Relaxed structures from a DFT study of HfCl4 adsorbed on AlN(10-10), with one OH on each top Al and one H on each top N

They can include metastable forms and reference structures, such as a clean host or a free molecule. Learned potentials proposed many of the starting structures, and made any amorphous part.

A slab (Al48Cl4H24HfN48O12), relaxed in r2SCAN+rVV10 with the first 66 atoms held:
137
Lattice="10.556 0 0 -4.6852 8.7729 0 0 0 34" pbc="T T F"
H 3.759 1.331 5
H 6.495 2.793 5.001
H -1.322 4.256 5
H 1.415 5.717 5.001
H 4.154 7.18 5
H -3.665 8.642 5.001
O 1.744 0.235 5.521
O 4.482 1.697 5.521
O 7.219 3.159 5.521
O -0.599 4.622 5.521
O 2.139 6.083 5.521
O 4.877 7.546 5.521
H 8.129 1.276 6.295
H 0.311 2.738 6.295
H 3.049 4.2 6.295
H 5.787 5.662 6.295
H -2.032 7.125 6.295
H 0.706 8.587 6.295
Al 1.382 0.71 7.15
N 8.305 0.917 7.241
Al 4.12 2.172 7.15
N 0.487 2.38 7.241
Al 6.857 3.634 7.15
N 3.225 3.842 7.241
Al -0.961 5.096 7.15
N 5.963 5.304 7.241
Al 1.777 6.558 7.15
N -1.856 6.766 7.241
Al 4.515 8.021 7.15
N 0.882 8.228 7.241
Al 6.636 0.75 8.088
N 3.014 0.944 8.072
Al -1.182 2.212 8.088
N 5.751 2.406 8.072
Al 1.556 3.675 8.088
N 8.489 3.868 8.072
Al 4.293 5.137 8.088
N 0.671 5.33 8.072
Al -3.525 6.599 8.088
N 3.409 6.792 8.072
Al -0.787 8.061 8.088
N -4.409 8.254 8.072
N 6.924 0.212 9.869
Al 2.738 1.462 9.861
N -0.894 1.675 9.868
Al 5.475 2.924 9.861
N 1.844 3.137 9.868
Al -2.343 4.386 9.861
N 4.582 4.599 9.869
Al 0.395 5.848 9.861
N -3.237 6.061 9.869
Al 3.133 7.31 9.861
N -0.499 7.523 9.869
Al -4.685 8.772 9.861
Al 5.278 0.001 10.768
N 1.645 0.212 10.762
Al 8.015 1.463 10.768
N 4.383 1.675 10.762
Al 0.197 2.925 10.768
N 7.121 3.137 10.762
Al 2.935 4.387 10.768
N -0.697 4.599 10.762
Al 5.673 5.849 10.768
N 2.041 6.061 10.762
Al -2.145 7.311 10.768
N 4.778 7.523 10.762
Al 1.368 0.733 12.555
N 8.293 0.945 12.562
Al 4.106 2.194 12.552
N 0.473 2.406 12.563
Al 6.845 3.654 12.552
N 3.214 3.868 12.553
Al -0.973 5.116 12.552
N 5.952 5.33 12.556
Al 1.764 6.58 12.551
N -1.87 6.791 12.556
Al 4.5 8.043 12.555
N 0.869 8.253 12.553
Al 4.303 5.119 13.448
Al -0.777 8.043 13.449
Al 6.642 0.728 13.457
N 3.016 0.944 13.453
Al -1.171 2.192 13.473
N 5.752 2.405 13.451
Al 1.571 3.657 13.457
N -2.065 3.867 13.451
N 0.673 5.33 13.451
Al -3.515 6.582 13.451
N 3.408 6.792 13.453
N -4.41 8.257 13.46
Al -0.014 0.026 15.246
N 6.906 0.201 15.239
Al 2.731 1.487 15.238
Al 5.466 2.943 15.231
N 1.863 3.145 15.24
Al -2.348 4.396 15.231
N 4.589 4.603 15.231
Al 0.385 5.867 15.231
N -3.236 6.058 15.245
Al 3.116 7.33 15.237
N -0.508 7.519 15.231
N -0.897 1.678 15.276
N 1.662 0.192 16.076
N 4.403 1.649 16.085
N 7.131 3.113 16.065
N -0.682 4.577 16.066
Al 5.677 5.843 16.12
N 2.051 6.031 16.084
Al -2.143 7.304 16.121
N 4.785 7.498 16.076
Al 8 1.432 16.175
Al 0.231 2.92 16.176
Al 2.961 4.372 16.172
Al 0.591 8.743 16.172
H 1.477 0.493 17.044
H 4.229 1.998 17.034
H 7.02 3.411 17.041
H -0.87 4.835 17.042
H 1.857 6.371 17.033
H 4.638 7.818 17.044
O 7.997 0.779 17.767
O 0.773 2.553 17.767
O 3.541 4.012 17.773
O 5.987 5.368 17.8
O -1.926 6.781 17.801
O 0.573 8.06 17.772
H 5.208 4.89 18.165
H -1.096 7.157 18.171
H 2.928 3.736 18.46
H 1.145 8.418 18.457
H 8.306 1.24 18.55
H 0.221 2.55 18.551
Cl 8.471 3.902 19.056
Cl 6.173 8.195 19.141
Hf 7.308 6.071 19.454
Cl 5.724 5.138 20.914
Cl -1.595 6.873 20.915

A slab (Al48H24N48O12), relaxed in r2SCAN+rVV10 with the first 66 atoms held:
132
Lattice="10.556 0 0 -4.6852 8.7729 0 0 0 30" pbc="T T F"
H 3.759 1.331 5
H 6.495 2.793 5.001
H -1.322 4.256 5
H 1.415 5.717 5.001
H 4.154 7.18 5
H -3.665 8.642 5.001
O 1.744 0.235 5.521
O 4.482 1.697 5.521
O 7.219 3.159 5.521
O -0.599 4.622 5.521
O 2.139 6.083 5.521
O 4.877 7.546 5.521
H 8.129 1.276 6.295
H 0.311 2.738 6.295
H 3.049 4.2 6.295
H 5.787 5.662 6.295
H -2.032 7.125 6.295
H 0.706 8.587 6.295
Al 1.382 0.71 7.15
N 8.305 0.917 7.241
Al 4.12 2.172 7.15
N 0.487 2.38 7.241
Al 6.857 3.634 7.15
N 3.225 3.842 7.241
Al -0.961 5.096 7.15
N 5.963 5.304 7.241
Al 1.777 6.558 7.15
N -1.856 6.766 7.241
Al 4.515 8.021 7.15
N 0.882 8.228 7.241
Al 6.636 0.75 8.088
N 3.014 0.944 8.072
Al -1.182 2.212 8.088
N 5.751 2.406 8.072
Al 1.556 3.675 8.088
N 8.489 3.868 8.072
Al 4.293 5.137 8.088
N 0.671 5.33 8.072
Al -3.525 6.599 8.088
N 3.409 6.792 8.072
Al -0.787 8.061 8.088
N -4.409 8.254 8.072
N 6.924 0.212 9.869
Al 2.738 1.462 9.861
N -0.894 1.675 9.868
Al 5.475 2.924 9.861
N 1.844 3.137 9.868
Al -2.343 4.386 9.861
N 4.582 4.599 9.869
Al 0.395 5.848 9.861
N -3.237 6.061 9.869
Al 3.133 7.31 9.861
N -0.499 7.523 9.869
Al -4.685 8.772 9.861
Al 5.278 0.001 10.768
N 1.645 0.212 10.762
Al 8.015 1.463 10.768
N 4.383 1.675 10.762
Al 0.197 2.925 10.768
N 7.121 3.137 10.762
Al 2.935 4.387 10.768
N -0.697 4.599 10.762
Al 5.673 5.849 10.768
N 2.041 6.061 10.762
Al -2.145 7.311 10.768
N 4.778 7.523 10.762
Al 1.367 0.732 12.552
N 8.296 0.946 12.56
Al 4.106 2.194 12.55
N 0.472 2.405 12.56
Al 6.847 3.656 12.554
N 3.214 3.869 12.553
Al -0.976 5.117 12.554
N 5.954 5.331 12.558
Al 1.763 6.58 12.552
N -1.87 6.79 12.558
Al 4.502 8.043 12.552
N 0.868 8.253 12.554
N 3.016 0.941 13.449
N 5.752 2.406 13.448
N 3.411 6.79 13.448
Al 6.645 0.732 13.451
Al -1.17 2.192 13.473
Al 1.567 3.659 13.451
N -2.064 3.868 13.463
Al 4.306 5.117 13.453
N 0.669 5.331 13.454
Al -3.513 6.579 13.463
Al -0.777 8.039 13.455
N -4.409 8.255 13.456
Al 10.542 0.022 15.236
N 6.915 0.209 15.228
Al 2.724 1.489 15.224
Al 5.467 2.941 15.229
N 1.85 3.146 15.228
Al -2.351 4.401 15.246
N 4.588 4.599 15.237
Al 0.385 5.866 15.235
Al 3.123 7.334 15.226
N -0.507 7.517 15.245
N -0.894 1.678 15.272
N -3.232 6.062 15.259
N 1.656 0.197 16.081
N 4.395 1.646 16.073
N 7.134 3.104 16.084
N -0.682 4.578 16.102
N 2.059 6.036 16.074
N 4.793 7.497 16.078
Al 8.018 1.425 16.184
Al 0.228 2.903 16.186
Al 2.951 4.365 16.155
Al 5.678 5.827 16.165
Al -2.139 7.308 16.166
Al 0.604 8.75 16.155
H 1.445 0.597 17.006
H 4.203 1.998 17.019
H 6.932 3.437 17.033
H 1.889 6.389 17.022
H 4.588 7.871 17.015
H -0.849 4.891 17.064
O 8.254 0.838 17.785
O 0.613 2.385 17.785
O 3.178 3.817 17.788
O 5.826 5.232 17.793
O -1.839 6.838 17.823
O 0.951 8.263 17.788
H 7.49 0.446 18.224
H 1.366 2.817 18.206
H 3.911 4.216 18.271
H 0.241 7.839 18.277
H 6.511 5.575 18.37
H -2.206 7.327 18.561
